Relaxed point defects in Bi8S3 (R-3m)

Each is one defect in a periodic cell, named by the atoms that it adds and removes. Nearby atoms may have rearranged, and its site needn't be the most stable one. Unless it was free, the lattice is the bulk crystal's, which may come from another functional.

One Bi vacancy (Bi55S21), relaxed in r2SCAN+D4:
76
Lattice="-2.1521 11.1825 0 -8.6083 -7.455 0 -10.7603 -6.2125 21.3602" pbc="T T T"
Bi -8.663 -4.923 1.735
Bi -2.085 -1.454 1.734
Bi -6.319 -1.076 1.739
Bi -4.238 2.504 1.737
Bi -2.171 6.138 1.735
Bi -6.674 6.257 1.739
S -8.749 -2.467 3.045
S -10.947 0.997 3.037
S -6.163 1.2 3.049
S -2.074 1.355 3.05
S -4.248 4.845 3.05
S -4.3 -2.491 3.083
S -8.731 5.262 3.055
Bi -10.75 -3.719 5.443
Bi -8.592 0.015 5.419
Bi -10.753 3.727 5.424
Bi -6.463 3.736 5.414
Bi -6.462 -3.709 5.453
Bi -12.902 -0.002 5.457
Bi -4.284 0.016 5.456
Bi -12.921 -4.939 7.142
Bi -10.731 -1.233 7.146
Bi -8.602 2.491 7.123
Bi -6.467 6.205 7.148
Bi -8.606 -4.982 7.151
Bi -6.45 -1.208 7.159
Bi -12.887 2.487 7.161
Bi -10.764 -6.218 9.827
Bi -12.922 -2.48 9.819
Bi -8.599 -2.482 9.823
Bi -15.06 1.249 9.825
Bi -10.759 1.242 9.821
Bi -6.467 1.243 9.812
Bi -8.597 4.969 9.814
Bi -12.923 -7.453 11.528
Bi -15.059 -3.731 11.532
Bi -10.76 -3.719 11.517
Bi -6.45 -3.731 11.525
Bi -12.911 0.004 11.531
Bi -8.604 -0.001 11.531
Bi -10.756 3.731 11.521
Bi -15.074 -8.708 14.246
Bi -12.908 -4.965 14.243
Bi -8.623 -4.954 14.174
Bi -15.068 -1.266 14.242
Bi -10.78 -1.247 14.242
Bi -12.934 2.465 14.17
Bi -8.59 2.475 14.18
Bi -15.07 -6.21 15.935
Bi -10.741 -6.242 15.896
Bi -17.257 -2.499 15.896
Bi -8.625 -2.499 15.936
Bi -15.059 1.231 15.929
Bi -10.762 1.268 15.893
Bi -12.919 -2.492 15.966
S -12.74 -7.503 18.312
S -17.27 -7.293 18.305
S -10.652 -3.924 18.306
S -15.279 -3.731 18.304
S -17.331 -0.119 18.31
S -12.799 0.193 18.315
S -19.373 -3.73 18.408
Bi -15.228 -1.437 19.648
Bi -15.063 -8.706 19.661
Bi -17.246 -4.977 19.712
Bi -12.669 -5.024 19.654
Bi -19.353 -1.267 19.714
Bi -10.836 -1.003 19.65
Bi -12.895 2.515 19.717
S -12.921 -2.493 21.169
S -17.011 -9.918 21.32
S -15.151 -6.403 21.32
S -17.039 -2.365 21.349
S -15.201 1.41 21.322
S -19.336 -6.428 21.352
S -10.949 -6.121 21.353

One Bi vacancy (Bi55S21), relaxed in r2SCAN+rVV10:
76
Lattice="8.6128 7.4589 0 -10.766 3.7294 0 -15.0724 1.2431 21.0955" pbc="T T T"
Bi -4.331 2.544 1.705
Bi 0.056 2.463 1.705
Bi -4.355 9.913 1.706
Bi -2.201 6.075 1.761
Bi 2.285 6.249 1.76
Bi -0.106 10.049 1.76
S -2.15 1.241 2.911
S -4.16 4.843 3.016
S -8.8 4.906 3.012
S -6.423 8.91 3.021
S 0 4.738 3.08
S -2.347 8.833 3.079
S 2.348 8.812 3.081
Bi -4.35 7.466 5.346
Bi -0.001 7.462 5.279
Bi -2.152 3.69 5.372
Bi -10.801 3.755 5.373
Bi -6.435 3.763 5.354
Bi -8.6 7.423 5.353
Bi 4.341 7.482 5.374
Bi -8.609 2.482 7
Bi -2.15 6.228 6.996
Bi -8.62 9.95 7.001
Bi -4.322 2.501 7.108
Bi -10.746 6.232 7.109
Bi -6.458 6.218 7.099
Bi -4.304 9.925 7.104
Bi -6.465 1.253 9.686
Bi -12.917 4.983 9.706
Bi -8.599 4.97 9.701
Bi -4.312 4.974 9.689
Bi -10.762 8.699 9.687
Bi -6.455 8.698 9.692
Bi -2.164 8.697 9.685
Bi -15.079 3.732 11.39
Bi -10.761 3.726 11.397
Bi -6.443 3.728 11.413
Bi -12.92 7.473 11.403
Bi -8.615 7.457 11.398
Bi -4.307 7.462 11.405
Bi -10.769 11.191 11.387
Bi -12.906 2.453 14.024
Bi -8.597 2.501 14.031
Bi -10.792 6.221 14.02
Bi -8.615 9.949 14
Bi -15.067 6.214 14.063
Bi -6.46 6.211 14.06
Bi -12.911 9.947 14.069
Bi -12.91 4.939 15.738
Bi -17.228 4.959 15.742
Bi -8.64 4.985 15.742
Bi -10.743 8.7 15.745
Bi -6.469 8.717 15.737
Bi -21.506 4.988 15.756
Bi -15.068 8.703 15.773
S -12.782 7.319 17.998
S -17.404 7.408 17.994
S -15.031 11.377 18
S -10.775 3.735 18.145
S -15.139 3.603 18.179
S -19.243 3.721 18.171
S -8.683 7.567 18.171
Bi -17.227 2.473 19.436
Bi -14.987 6.24 19.414
Bi -17.244 9.857 19.413
Bi -12.974 10.01 19.411
Bi -12.87 2.396 19.464
Bi -10.876 6.21 19.464
Bi -19.32 6.308 19.457
S -15.073 8.699 20.913
S -21.668 4.72 21.059
S -13.062 5.229 21.062
S -17.136 5.25 21.071
S -19.086 8.69 21.063
S -11.052 8.654 21.071
S -17.041 12.211 21.07
